Relaxed structures from a DFT study of an O vacancy near the interface of HfO2 on Si(001)

They can include metastable forms and reference structures, such as a clean host or a free molecule. Learned potentials proposed many of the starting structures, and made any amorphous part.

A periodic cell (H4Hf39O89Si104, charge +1, net moment 1 μB), relaxed in r2SCAN:
236
Lattice="10.8885 0 0 0 10.8885 0 -0.3885 -0.5417 31.6355" pbc="T T T"
O 1.331 9.342 0.143
O 1.214 4.132 0.234
Si 7.637 8.356 0.366
Si 0.169 10.479 0.404
Si 5.351 10.678 0.418
Si 2.426 3.058 0.521
Si 0.004 5.172 0.628
Si 7.449 3.159 0.715
Si 5.84 4.958 0.708
Si 2.389 8.208 0.676
Si 1.251 1.306 1.672
Si 9.325 9.463 1.673
Si 6.536 1.315 1.817
Si 9.316 4.011 1.895
Si 3.983 4.096 1.912
Si 6.7 6.777 1.885
Si 3.926 9.479 1.876
Si 1.145 6.73 1.957
Si 8.014 -0.037 3.094
Si 10.734 2.593 3.131
Si 2.557 0.003 3.171
Si 5.288 8.107 3.221
Si 10.628 8.137 3.185
Si 5.223 2.642 3.264
Si 2.593 5.428 3.261
Si 8.063 5.452 3.276
Si 9.358 1.29 4.524
Si 1.196 4.003 4.522
Si 1.158 9.508 4.508
Si 6.67 9.502 4.519
Si 3.882 1.304 4.619
Si 6.636 4.046 4.557
Si 3.916 6.789 4.616
Si 9.387 6.789 4.642
Si 5.296 -0.055 5.912
Si 10.701 -0.05 5.913
Si 2.53 2.682 5.946
Si 8.01 2.674 5.895
Si 5.276 5.399 5.941
Si 10.763 5.387 5.92
Si 2.522 8.156 5.911
Si 7.992 8.153 5.936
Si 1.165 1.318 7.282
Si 6.646 1.318 7.282
Si 3.906 4.042 7.307
Si 9.371 4.039 7.259
Si 1.206 6.762 7.3
Si 6.637 6.782 7.282
Si 3.912 9.489 7.266
Si 9.354 9.491 7.308
Si 2.552 -0.035 8.614
Si 10.714 2.691 8.641
Si 8.017 5.415 8.608
Si 5.256 8.123 8.637
Si 7.993 -0.038 8.67
Si 5.28 2.675 8.653
Si 2.561 5.409 8.681
Si 10.714 8.118 8.657
Si 3.887 1.312 10.005
Si 9.363 1.342 10.011
Si 1.181 4.035 10.03
Si 6.66 4.072 9.973
Si 9.355 6.745 10.019
Si 3.936 6.767 10.035
Si 1.214 9.491 9.986
Si 6.601 9.481 10.015
Si -0.129 -0.015 11.335
Si 8.017 2.74 11.347
Si 5.226 -0.046 11.379
Si 2.543 2.668 11.393
Si 5.305 5.388 11.376
Si 10.723 5.401 11.404
Si 2.564 8.141 11.367
Si 7.945 8.08 11.356
Si 6.578 1.419 12.63
Si 9.353 9.489 12.582
Si 3.935 4.025 12.727
Si 1.243 6.76 12.728
Si 1.195 1.317 12.794
Si 9.366 4.05 12.796
Si 6.623 6.721 12.805
Si 3.882 9.478 12.793
Si 7.988 0.038 13.81
Si 10.689 8.146 13.953
Si 5.265 2.688 14.14
Si 2.646 5.402 14.105
Si 5.219 8.075 14.146
Si 2.541 -0.036 14.198
Si -0.123 2.718 14.175
Si 7.994 5.363 14.204
Si 6.682 9.589 15.155
Si 9.239 1.313 15.306
Si 9.469 6.763 15.402
Si 1.116 9.415 15.433
Si 1.313 4.08 15.535
Si 3.955 1.299 15.582
Si 6.593 4.016 15.61
Si 3.921 6.717 15.649
Si 8.117 8.336 16.429
Si 10.323 10.595 16.564
Si 0.333 5.867 16.71
Si 1.979 7.616 16.664
Si 5.557 -0.015 16.752
Si 7.682 2.288 16.79
Si 2.915 2.959 16.925
Si 5.143 5.194 17.112
O 9.175 9.481 17.217
O 6.638 1.103 17.347
O 6.987 7.632 17.327
O 4.039 4.009 17.612
O 10.581 0.425 18.035
H 8.377 2.836 17.984
O 5.007 9.895 17.979
H 2.146 8.048 18.071
O -0.041 5.431 18.227
O 2.372 2.344 18.355
O 5.733 5.747 18.547
Hf 5.96 7.993 19.003
Hf 9.199 10.236 19.312
O 7.686 8.988 19.408
Hf 0.964 1.402 19.465
O 3.9 7.901 19.571
O 1.666 10.31 19.568
Hf 3.676 10.003 19.697
O 10.561 2.858 19.803
O 8.068 0.915 19.898
O 8.544 6.157 19.86
O 4.281 1.072 19.99
Hf 10.087 4.879 19.953
O 5.915 2.994 20.116
Hf 3.877 3.16 20.214
O 10.077 8.76 20.344
Hf 6.793 4.959 20.446
O 2.432 4.572 20.469
O 8.475 3.781 20.647
O 5.472 9.748 20.637
O 6.474 7.124 20.734
O 10.458 0.391 20.777
Hf 6.227 0.907 20.797
O 2.016 1.97 21.123
O 4.771 5.038 21.064
Hf 3.333 6.654 21.137
Hf 8.326 7.851 21.16
Hf 9.196 2.026 21.37
O 0.317 5.313 21.533
Hf 0.847 9.608 21.471
O 1.516 7.672 21.572
O 2.971 10.053 21.649
O 7.609 9.907 21.894
O 7.313 1.943 22.207
Hf 1.639 3.886 22.247
O 4.421 7.685 22.329
O 3.812 2.937 22.351
O 9.14 6.409 22.432
O 6.884 4.963 22.495
O -0.188 2.826 22.582
O 5.202 0.511 22.657
Hf 3.139 0.847 22.731
Hf 5.678 9.149 22.757
O 3.019 5.494 22.923
O 10.254 8.813 22.927
Hf 0.165 6.814 23.007
O 1.124 -0.075 23.166
Hf 4.986 4.562 23.223
O 7.396 7.976 23.247
O 9.212 0.763 23.403
Hf 8.602 9.736 23.732
O 0.88 5.075 24.032
Hf 7.84 6.009 24.021
Hf 0.122 1.462 24.082
Hf 6.79 1.502 24.122
O 1.665 7.773 24.348
O 5.918 3.242 24.379
O 6.665 10.373 24.424
O 5.71 6.01 24.514
O 3.264 -0.111 24.553
O 9.961 6.674 24.847
O 4.928 8.635 24.753
Hf 2.641 6.031 24.955
O 3.618 4.227 25.062
O 8.582 4.416 25.189
Hf 1.67 9.572 25.336
O 0.437 2.889 25.464
O 5.21 1.349 25.672
Hf 10.566 4.814 25.75
O 8.851 9.615 25.715
O 0.684 0.393 25.755
O 8.044 1.536 25.751
O 7.666 7.048 25.83
Hf 4.782 10.303 25.925
Hf 5.691 7.295 26.096
Hf 4.442 3.035 26.394
O 1.439 5.705 26.544
O 3.698 6.842 26.49
Hf 9.423 7.767 26.588
O 0.356 8.726 26.73
O 3.059 9.49 26.804
Hf 7.864 3.288 26.862
O 6.01 4.201 26.876
O 6.227 9.203 27.046
Hf 8.046 -0.135 27.332
Hf 0.554 1.833 27.334
O 2.57 2.686 27.337
O 9.869 3.384 27.284
O 9.917 5.988 27.502
O 9.854 0.518 27.857
O 4.512 0.3 27.968
O 7.136 1.694 28.021
Hf 2.411 6.694 28.149
O 6.16 6.734 28.096
O 8.928 8.915 28.222
O 1.465 0.231 28.52
O 4.793 2.951 28.743
O 7.898 4.303 28.73
O 3.741 5.276 28.654
Hf -0.054 9.743 28.709
Hf 5.917 4.89 28.88
Hf 3.139 9.941 28.866
Hf 10.157 4.621 29.008
O 1.643 8.48 29.006
O 0.582 2.974 29.065
Hf 2.563 3.618 29.15
O 6.948 -0.46 29.191
O 1.264 5.37 29.17
O 4.338 8.364 29.183
Hf 6.338 8.468 29.191
Hf 5.672 1.163 29.286
O 7.478 7.332 30.467
O 10.232 10.274 30.521
O 4.41 -0.093 30.617
O 2.817 2.412 30.724
O 5.396 4.855 30.782
H 7.252 2.282 30.861
O 9.816 5.122 30.885
H 2.655 6.993 31.152
O 6.068 8.982 31.54

A periodic cell (H4Hf39O89Si104, charge +2), relaxed in r2SCAN:
236
Lattice="10.8885 0 0 0 10.8885 0 -0.3885 -0.5417 31.6355" pbc="T T T"
O 1.327 9.337 0.131
O 1.228 4.128 0.21
Si 7.642 8.341 0.362
Si 0.174 10.481 0.417
Si 5.356 10.662 0.416
Si 2.437 3.052 0.518
Si 0.018 5.165 0.622
Si 7.452 3.15 0.706
Si 5.846 4.951 0.703
Si 2.386 8.204 0.672
Si 1.26 1.304 1.676
Si 9.326 9.457 1.669
Si 6.539 1.306 1.808
Si 9.325 4.004 1.882
Si 3.987 4.094 1.907
Si 6.703 6.769 1.883
Si 3.926 9.472 1.873
Si 1.149 6.724 1.955
Si 8.015 -0.044 3.09
Si 10.738 2.591 3.129
Si 2.563 -0.001 3.172
Si 5.291 8.101 3.218
Si 10.63 8.13 3.181
Si 5.226 2.635 3.257
Si 2.598 5.425 3.26
Si 8.069 5.444 3.269
Si 9.36 1.286 4.519
Si 1.198 4.001 4.52
Si 1.159 9.503 4.504
Si 6.67 9.498 4.516
Si 3.886 1.302 4.618
Si 6.639 4.04 4.55
Si 3.919 6.786 4.615
Si 9.388 6.784 4.638
Si 5.298 -0.057 5.91
Si 10.702 -0.054 5.908
Si 2.531 2.679 5.943
Si 8.011 2.67 5.891
Si 5.279 5.394 5.937
Si 10.764 5.385 5.917
Si 7.992 8.149 5.932
Si 2.522 8.153 5.908
Si 1.164 1.315 7.278
Si 6.646 1.317 7.279
Si 3.906 4.04 7.304
Si 9.371 4.037 7.255
Si 1.206 6.761 7.298
Si 6.636 6.778 7.279
Si 3.911 9.488 7.263
Si 9.354 9.489 7.304
Si 2.551 -0.036 8.613
Si 10.712 2.689 8.637
Si 8.016 5.413 8.605
Si 5.255 8.121 8.632
Si 7.992 -0.04 8.666
Si 5.279 2.673 8.651
Si 2.56 5.408 8.678
Si 10.713 8.117 8.655
Si 3.884 1.312 10.003
Si 9.36 1.343 10.007
Si 1.178 4.035 10.027
Si 6.658 4.072 9.972
Si 9.353 6.745 10.017
Si 3.934 6.768 10.032
Si 1.212 9.491 9.985
Si 6.598 9.48 10.011
Si -0.132 -0.012 11.331
Si 8.014 2.74 11.345
Si 5.223 -0.046 11.376
Si 2.539 2.669 11.389
Si 5.302 5.389 11.373
Si 10.72 5.4 11.402
Si 2.563 8.141 11.366
Si 7.941 8.08 11.352
Si 6.573 1.42 12.629
Si 9.346 9.493 12.576
Si 3.93 4.027 12.724
Si 1.239 6.761 12.726
Si 1.189 1.32 12.792
Si 9.362 4.05 12.795
Si 6.618 6.724 12.802
Si 3.879 9.48 12.792
Si 7.982 0.04 13.81
Si 10.685 8.153 13.944
Si 5.258 2.691 14.138
Si 2.641 5.401 14.106
Si 5.216 8.078 14.146
Si 2.535 -0.032 14.194
Si -0.13 2.717 14.177
Si 7.987 5.364 14.199
Si 6.676 9.595 15.16
Si 9.229 1.314 15.312
Si 9.462 6.769 15.388
Si 1.109 9.422 15.428
Si 1.306 4.08 15.54
Si 3.943 1.305 15.582
Si 6.585 4.018 15.609
Si 3.914 6.722 15.648
Si 8.117 8.34 16.425
Si 10.319 10.598 16.567
Si 5.546 -0.004 16.749
Si 0.328 5.88 16.691
Si 1.973 7.626 16.66
Si 7.669 2.29 16.791
Si 2.911 2.964 16.933
Si 5.131 5.194 17.106
O 9.177 9.478 17.233
O 6.985 7.628 17.323
O 6.621 1.11 17.366
O 4.031 4.013 17.638
O 10.58 0.426 18.048
H 8.366 2.838 17.986
O 4.984 9.915 17.993
H 2.127 8.06 18.071
O -0.06 5.454 18.213
O 2.392 2.355 18.391
O 5.719 5.749 18.549
Hf 5.938 7.994 18.972
Hf 9.194 10.225 19.317
O 7.669 8.986 19.399
Hf 0.952 1.411 19.464
O 3.877 7.904 19.573
O 1.656 10.332 19.612
Hf 3.66 9.985 19.694
O 10.567 2.885 19.834
O 8.066 0.912 19.898
Hf 10.057 4.903 19.916
O 8.508 6.162 19.864
O 4.216 1.065 20.104
O 5.865 2.973 20.103
Hf 3.828 3.162 20.194
Hf 6.751 4.955 20.424
O 10.05 8.78 20.419
O 2.405 4.615 20.46
O 8.447 3.781 20.602
O 5.453 9.75 20.633
O 6.424 7.121 20.713
O 10.441 0.411 20.776
Hf 6.215 0.912 20.784
O 1.994 2.03 21.128
O 4.745 5.009 21.073
Hf 3.314 6.666 21.141
Hf 8.264 7.844 21.14
Hf 9.179 2.044 21.336
O 0.265 5.343 21.521
Hf 0.823 9.662 21.517
O 1.503 7.704 21.586
O 2.964 10.019 21.684
O 7.596 9.862 21.896
O 7.292 1.961 22.171
Hf 1.582 3.956 22.196
O 4.413 7.67 22.338
O 3.72 2.942 22.43
O 6.889 4.989 22.473
O 9.151 6.498 22.46
O -0.165 2.765 22.642
O 5.225 0.486 22.657
Hf 3.194 0.822 22.682
Hf 5.654 9.14 22.755
O 3 5.495 22.918
Hf 0.177 6.862 23.031
O 1.132 0.221 23.09
O 10.364 8.921 23.054
Hf 4.989 4.55 23.229
O 7.354 7.958 23.261
O 9.058 0.721 23.396
Hf 8.557 9.651 23.764
O 0.877 5.087 24.01
Hf 7.841 5.992 24.025
Hf 6.854 1.486 24.112
Hf -0.112 1.398 24.16
O 5.97 3.23 24.328
O 1.703 7.777 24.37
O 6.662 10.365 24.446
O 3.244 -0.054 24.548
O 5.711 6.002 24.517
O 4.907 8.646 24.75
O 9.986 6.685 24.867
Hf 2.665 6.019 24.963
O 3.648 4.214 25.069
O 8.614 4.412 25.176
O 0.487 2.859 25.411
Hf 1.684 9.54 25.404
O 0.639 0.347 25.741
O 5.278 1.36 25.679
O 8.16 1.552 25.72
Hf -0.289 4.807 25.744
O 8.863 9.607 25.734
O 7.677 7.048 25.821
Hf 4.8 10.32 25.919
Hf 5.699 7.306 26.096
Hf 4.477 3.026 26.417
O 1.464 5.688 26.542
O 3.715 6.841 26.491
Hf 9.434 7.744 26.616
O 0.371 8.698 26.753
O 3.084 9.489 26.814
Hf 7.902 3.282 26.864
O 6.051 4.194 26.865
O 6.228 9.203 27.039
Hf 0.597 1.821 27.337
O 2.595 2.675 27.335
O 9.922 3.376 27.256
Hf 8.078 -0.149 27.351
O 9.935 5.971 27.503
O 9.878 0.517 27.873
O 4.525 0.301 27.967
O 7.147 1.675 27.982
O 6.185 6.731 28.086
Hf 2.456 6.699 28.172
O 8.947 8.913 28.238
O 1.488 0.223 28.503
O 3.776 5.264 28.644
O 4.825 2.946 28.727
O 7.937 4.281 28.721
Hf -0.04 9.742 28.743
Hf 5.952 4.887 28.879
Hf 3.162 9.941 28.894
Hf 10.194 4.607 29.012
O 1.66 8.486 29.017
O 0.61 2.958 29.058
O 4.326 8.325 29.149
O 6.962 -0.469 29.189
Hf 2.591 3.613 29.156
O 1.298 5.363 29.165
Hf 6.335 8.457 29.203
Hf 5.698 1.156 29.287
O 7.476 7.314 30.457
O 10.243 10.298 30.532
O 4.418 -0.12 30.595
O 2.838 2.401 30.719
H 7.236 2.273 30.843
O 5.42 4.845 30.77
O 9.839 5.122 30.872
H 2.653 6.993 31.143
O 6.066 8.963 31.517

A periodic cell (H4Hf39O89Si104), relaxed in r2SCAN:
236
Lattice="10.8885 0 0 0 10.8885 0 -0.3885 -0.5417 31.6355" pbc="T T T"
O 1.338 9.345 0.153
O 1.207 4.136 0.26
Si 7.648 8.374 0.375
Si 0.17 10.477 0.392
Si 5.368 10.702 0.422
Si 2.422 3.063 0.53
Si -0.005 5.179 0.63
Si 7.457 3.167 0.727
Si 5.845 4.965 0.714
Si 2.399 8.213 0.678
Si 1.247 1.307 1.67
Si 9.335 9.471 1.684
Si 6.545 1.327 1.834
Si 9.316 4.019 1.909
Si 3.986 4.099 1.916
Si 6.706 6.787 1.889
Si 3.936 9.491 1.872
Si 1.148 6.737 1.956
Si 8.022 -0.029 3.103
Si 10.736 2.596 3.135
Si 2.559 0.006 3.169
Si 5.29 8.115 3.221
Si 10.636 8.142 3.19
Si 5.227 2.65 3.273
Si 2.595 5.434 3.261
Si 8.063 5.461 3.285
Si 9.363 1.296 4.532
Si 1.2 4.008 4.522
Si 1.164 9.513 4.512
Si 6.673 9.507 4.521
Si 3.883 1.308 4.62
Si 6.637 4.054 4.565
Si 3.918 6.795 4.616
Si 9.391 6.795 4.647
Si 5.298 -0.051 5.913
Si 10.705 -0.047 5.917
Si 2.532 2.686 5.946
Si 8.012 2.678 5.9
Si 5.276 5.406 5.945
Si 10.765 5.39 5.922
Si 2.525 8.159 5.914
Si 7.994 8.158 5.939
Si 1.168 1.322 7.283
Si 6.646 1.321 7.284
Si 3.907 4.045 7.308
Si 9.374 4.042 7.262
Si 1.209 6.764 7.302
Si 6.638 6.786 7.285
Si 3.915 9.492 7.269
Si 9.356 9.495 7.31
Si 2.554 -0.032 8.615
Si 10.715 2.692 8.643
Si 8.017 5.417 8.609
Si 5.258 8.125 8.639
Si 7.993 -0.036 8.672
Si 5.28 2.676 8.654
Si 2.561 5.41 8.683
Si 10.714 8.119 8.658
Si 3.888 1.313 10.005
Si 9.365 1.342 10.012
Si 1.182 4.035 10.033
Si 6.661 4.073 9.973
Si 9.355 6.746 10.02
Si 3.937 6.768 10.036
Si 1.215 9.492 9.985
Si 6.602 9.482 10.018
Si -0.129 -0.017 11.337
Si 8.018 2.74 11.344
Si 5.225 -0.046 11.379
Si 2.544 2.667 11.394
Si 5.306 5.387 11.377
Si 10.722 5.4 11.404
Si 2.563 8.142 11.365
Si 7.945 8.079 11.359
Si 6.58 1.418 12.626
Si 9.354 9.485 12.585
Si 3.936 4.024 12.727
Si 1.241 6.762 12.726
Si 1.195 1.313 12.794
Si 9.364 4.05 12.794
Si 6.622 6.72 12.808
Si 3.88 9.475 12.791
Si 7.984 0.034 13.809
Si 10.687 8.139 13.959
Si 5.269 2.685 14.136
Si 2.644 5.405 14.098
Si 5.215 8.073 14.145
Si 2.54 -0.042 14.198
Si -0.127 2.716 14.169
Si 7.994 5.36 14.206
Si 6.679 9.584 15.155
Si 9.238 1.309 15.3
Si 9.466 6.757 15.412
Si 1.115 9.408 15.437
Si 1.309 4.082 15.519
Si 3.961 1.293 15.57
Si 6.593 4.015 15.61
Si 3.918 6.713 15.646
Si 8.107 8.329 16.437
Si 10.315 10.588 16.563
Si 0.33 5.853 16.724
Si 1.976 7.606 16.667
Si 5.554 -0.023 16.755
Si 7.684 2.285 16.788
Si 2.907 2.951 16.895
Si 5.138 5.19 17.113
O 9.167 9.474 17.206
O 6.64 1.099 17.332
O 6.973 7.63 17.33
O 4.027 4.003 17.571
O 10.565 0.423 18.023
H 8.383 2.828 17.979
O 5.006 9.885 17.969
H 2.157 8.037 18.071
O -0.037 5.406 18.232
O 2.332 2.316 18.286
O 5.722 5.737 18.545
Hf 5.959 7.99 19.028
Hf 9.201 10.238 19.315
O 7.69 8.984 19.409
Hf 0.972 1.395 19.454
O 1.663 10.297 19.534
O 3.901 7.894 19.572
Hf 3.671 10.012 19.71
O 10.556 2.836 19.797
O 8.071 0.909 19.905
O 4.313 1.07 19.937
O 8.56 6.146 19.86
Hf 10.1 4.854 19.981
O 5.935 2.999 20.122
Hf 3.892 3.16 20.258
O 10.085 8.75 20.315
O 2.456 4.563 20.475
Hf 6.814 4.947 20.466
O 5.472 9.738 20.64
O 8.486 3.773 20.675
O 6.493 7.114 20.739
O 10.475 0.377 20.773
Hf 6.231 0.902 20.804
O 2.056 1.961 21.074
O 4.789 5.04 21.084
Hf 3.329 6.638 21.138
Hf 8.352 7.849 21.168
Hf 9.216 2.005 21.411
O 0.336 5.295 21.543
Hf 0.852 9.595 21.468
O 1.517 7.66 21.567
O 2.944 10.071 21.632
O 7.601 9.92 21.891
O 7.317 1.944 22.221
Hf 1.667 3.827 22.305
O 4.419 7.691 22.325
O 3.849 2.925 22.354
O 9.134 6.373 22.422
O 6.887 4.95 22.514
O -0.213 2.871 22.579
O 5.205 0.527 22.661
Hf 3.088 0.873 22.763
Hf 5.683 9.149 22.763
O 3.03 5.495 22.937
O 10.204 8.766 22.87
Hf 0.163 6.787 22.989
O 1.112 -0.195 23.232
Hf 4.986 4.57 23.235
O 7.404 7.978 23.237
O 9.296 0.758 23.335
Hf 8.629 9.79 23.703
Hf 7.84 6.026 24.016
Hf 0.252 1.523 24.069
Hf 6.726 1.504 24.101
O 0.883 5.074 24.05
O 1.645 7.767 24.34
O 5.912 3.26 24.423
O 6.667 10.371 24.43
O 3.296 -0.194 24.526
O 5.714 6.012 24.521
O 9.95 6.671 24.837
O 4.949 8.61 24.764
Hf 2.629 6.044 24.952
O 3.615 4.249 25.073
O 8.57 4.425 25.193
Hf 1.668 9.597 25.282
O 0.438 2.915 25.5
O 5.14 1.344 25.64
O 7.997 1.527 25.731
O 8.865 9.624 25.696
O 0.746 0.427 25.779
Hf 10.549 4.819 25.751
O 7.663 7.051 25.839
Hf 4.783 10.286 25.918
Hf 5.689 7.279 26.104
Hf 4.416 3.037 26.385
O 1.422 5.711 26.547
O 3.687 6.842 26.502
Hf 9.425 7.781 26.564
O 0.356 8.739 26.728
Hf 7.837 3.288 26.83
O 3.058 9.493 26.799
O 5.983 4.207 26.887
O 6.239 9.202 27.053
Hf 8.038 -0.129 27.302
Hf 0.536 1.84 27.332
O 9.832 3.379 27.292
O 2.559 2.698 27.352
O 9.907 5.995 27.501
O 9.847 0.513 27.843
O 4.515 0.309 27.96
O 7.126 1.7 28.005
Hf 2.372 6.683 28.135
O 6.149 6.736 28.113
O 8.917 8.913 28.209
O 1.458 0.235 28.543
O 7.877 4.309 28.728
O 3.714 5.288 28.677
Hf -0.055 9.742 28.683
O 4.782 2.959 28.766
Hf 3.137 9.939 28.832
Hf 5.9 4.889 28.879
Hf 10.119 4.62 28.999
O 1.65 8.474 29.004
O 0.558 2.983 29.073
O 6.961 -0.444 29.19
Hf 2.539 3.626 29.156
O 1.234 5.372 29.177
O 4.382 8.424 29.232
Hf 6.371 8.483 29.181
Hf 5.668 1.168 29.274
O 7.501 7.353 30.484
O 10.225 10.253 30.513
O 4.437 -0.044 30.642
O 2.801 2.421 30.734
O 5.398 4.865 30.795
H 7.276 2.288 30.881
O 9.798 5.113 30.892
H 2.664 6.994 31.158
O 6.094 9.009 31.571

A periodic cell (H4Hf39O89Si104, charge +2), relaxed in HSE06:
236
Lattice="10.8885 0 0 0 10.8885 0 -0.3885 -0.5417 31.6355" pbc="T T T"
O 1.216 4.122 0.242
O 1.329 9.344 0.161
Si 7.639 8.355 0.384
Si 0.176 10.486 0.428
Si 5.357 10.669 0.431
Si 2.429 3.056 0.541
Si 0.012 5.166 0.636
Si 7.447 3.156 0.746
Si 5.848 4.953 0.723
Si 2.382 8.212 0.703
Si 1.255 1.309 1.695
Si 9.325 9.467 1.685
Si 6.532 1.308 1.834
Si 9.321 4.013 1.905
Si 3.984 4.098 1.923
Si 6.698 6.778 1.896
Si 3.925 9.482 1.892
Si 1.141 6.726 1.972
Si 8.013 -0.039 3.107
Si 10.734 2.596 3.144
Si 2.559 0.006 3.187
Si 5.287 8.106 3.232
Si 10.623 8.135 3.193
Si 5.218 2.639 3.272
Si 2.593 5.429 3.272
Si 8.063 5.453 3.282
Si 9.355 1.292 4.532
Si 1.195 4.005 4.53
Si 1.155 9.507 4.512
Si 6.667 9.502 4.527
Si 3.88 1.307 4.633
Si 6.634 4.046 4.557
Si 3.913 6.791 4.624
Si 9.382 6.791 4.651
Si 5.294 -0.054 5.917
Si 10.698 -0.051 5.914
Si 8.005 2.675 5.896
Si 5.274 5.398 5.942
Si 10.76 5.389 5.923
Si 2.516 8.157 5.914
Si 7.987 8.154 5.941
Si 2.525 2.684 5.953
Si 1.158 1.318 7.282
Si 6.641 1.321 7.282
Si 3.902 4.045 7.308
Si 9.365 4.041 7.256
Si 1.201 6.765 7.301
Si 6.631 6.782 7.282
Si 3.906 9.491 7.265
Si 9.35 9.493 7.309
Si 2.546 -0.034 8.611
Si 10.706 2.692 8.636
Si 8.011 5.416 8.604
Si 5.249 8.124 8.631
Si 7.987 -0.035 8.666
Si 5.274 2.676 8.651
Si 2.555 5.412 8.677
Si 10.709 8.12 8.655
Si 3.88 1.313 9.997
Si 9.355 1.347 10.004
Si 1.172 4.037 10.021
Si 6.654 4.075 9.968
Si 9.349 6.746 10.012
Si 3.929 6.771 10.029
Si 1.207 9.493 9.982
Si 6.592 9.484 10.005
Si -0.138 -0.01 11.323
Si 8.01 2.743 11.338
Si 7.935 8.082 11.34
Si 5.218 -0.044 11.368
Si 2.533 2.669 11.378
Si 5.297 5.391 11.365
Si 10.715 5.401 11.394
Si 2.557 8.143 11.359
Si 6.567 1.423 12.617
Si 9.339 9.494 12.562
Si 3.923 4.027 12.707
Si 1.234 6.761 12.716
Si 1.183 1.321 12.78
Si 9.359 4.052 12.785
Si 6.614 6.727 12.788
Si 3.874 9.483 12.782
Si 7.975 0.04 13.793
Si 10.678 8.153 13.926
Si 5.251 2.694 14.119
Si 2.635 5.398 14.089
Si 5.212 8.079 14.129
Si 2.528 -0.03 14.179
Si -0.134 2.717 14.163
Si 7.982 5.368 14.181
Si 6.668 9.597 15.145
Si 9.227 1.31 15.291
Si 9.456 6.774 15.37
Si 1.101 9.419 15.406
Si 1.302 4.079 15.524
Si 3.939 1.308 15.56
Si 6.579 4.023 15.582
Si 3.911 6.717 15.62
Si 8.113 8.347 16.409
Si 1.97 7.619 16.626
Si 10.314 10.596 16.553
Si 5.537 0.002 16.732
Si 0.32 5.879 16.668
Si 7.661 2.292 16.754
Si 2.913 2.967 16.916
Si 5.131 5.198 17.085
O 9.172 9.482 17.22
O 6.613 1.119 17.329
O 6.983 7.648 17.314
O 4.03 4.02 17.599
H 8.355 2.837 17.95
O 10.585 0.416 18.034
H 2.139 8.05 18.034
O 4.979 9.938 17.988
O -0.075 5.457 18.188
O 2.404 2.355 18.375
O 5.718 5.751 18.527
Hf 5.944 7.996 18.967
Hf 9.198 10.224 19.308
Hf 0.959 1.415 19.448
O 7.679 8.977 19.402
O 3.882 7.913 19.57
O 1.666 10.344 19.608
Hf 3.67 9.989 19.698
O 10.572 2.888 19.821
O 8.068 0.903 19.898
Hf 10.061 4.904 19.899
O 8.514 6.159 19.874
O 4.213 1.066 20.147
O 5.861 2.969 20.121
Hf 3.827 3.164 20.217
Hf 6.754 4.954 20.427
O 10.049 8.789 20.422
O 2.415 4.628 20.467
O 8.452 3.78 20.58
O 5.464 9.755 20.63
O 6.43 7.112 20.698
O 10.448 0.417 20.757
Hf 6.22 0.912 20.795
O 1.998 2.05 21.109
O 4.749 5.007 21.079
Hf 3.322 6.67 21.144
Hf 8.265 7.842 21.138
Hf 9.187 2.049 21.317
O 0.262 5.344 21.513
Hf 0.825 9.664 21.507
O 1.504 7.705 21.587
O 2.963 10.011 21.677
O 7.601 9.853 21.907
O 7.315 1.95 22.175
Hf 1.578 3.966 22.193
O 4.423 7.672 22.335
O 3.709 2.945 22.434
O 6.893 4.989 22.473
O 9.156 6.511 22.467
O -0.164 2.766 22.632
O 5.236 0.485 22.663
Hf 3.201 0.815 22.664
Hf 5.662 9.138 22.764
O 3.005 5.5 22.919
Hf 0.179 6.867 23.033
O 1.148 0.24 23.063
O 10.379 8.928 23.057
Hf 4.994 4.551 23.235
O 7.357 7.954 23.261
O 9.071 0.714 23.421
Hf 8.562 9.647 23.768
O 0.881 5.088 24.009
Hf 7.846 5.991 24.03
Hf -0.094 1.397 24.145
Hf 6.849 1.48 24.114
O 5.967 3.221 24.322
O 1.702 7.77 24.377
O 6.667 10.359 24.446
O 3.251 -0.083 24.53
O 5.727 5.994 24.525
O 4.924 8.635 24.759
O 9.987 6.676 24.87
Hf 2.662 6.013 24.965
O 3.657 4.217 25.069
O 8.617 4.408 25.185
O 0.478 2.852 25.413
Hf 1.692 9.533 25.409
O 0.654 0.345 25.725
O 5.261 1.355 25.676
O 8.13 1.542 25.736
Hf -0.29 4.801 25.746
O 8.862 9.594 25.739
O 7.683 7.044 25.825
Hf 4.805 10.31 25.917
Hf 5.707 7.296 26.108
Hf 4.472 3.022 26.418
O 1.467 5.682 26.543
O 3.715 6.834 26.492
Hf 9.441 7.74 26.617
O 0.373 8.699 26.756
O 3.093 9.49 26.813
Hf 7.905 3.274 26.875
O 6.051 4.173 26.879
O 6.228 9.189 27.044
Hf 0.601 1.812 27.335
O 2.598 2.67 27.338
O 9.926 3.373 27.26
Hf 8.086 -0.156 27.357
O 9.943 5.963 27.503
O 9.89 0.506 27.869
O 4.539 0.286 27.973
O 7.166 1.666 28.007
O 6.185 6.719 28.102
Hf 2.457 6.682 28.17
O 8.962 8.911 28.237
O 1.495 0.212 28.498
O 3.778 5.249 28.65
O 4.825 2.929 28.737
O 7.939 4.276 28.723
Hf -0.03 9.738 28.746
Hf 5.948 4.869 28.891
Hf 3.172 9.933 28.891
Hf 10.196 4.6 29.015
O 1.672 8.476 29.011
O 0.615 2.953 29.05
O 6.968 -0.482 29.187
Hf 2.59 3.601 29.165
O 1.305 5.348 29.167
O 4.335 8.328 29.162
Hf 6.338 8.45 29.212
Hf 5.708 1.142 29.29
O 7.476 7.33 30.483
O 10.261 10.291 30.539
O 4.431 -0.116 30.606
O 2.821 2.409 30.741
O 5.431 4.822 30.784
H 7.235 2.276 30.885
O 9.848 5.108 30.877
H 2.647 7.002 31.175
O 6.067 8.973 31.54
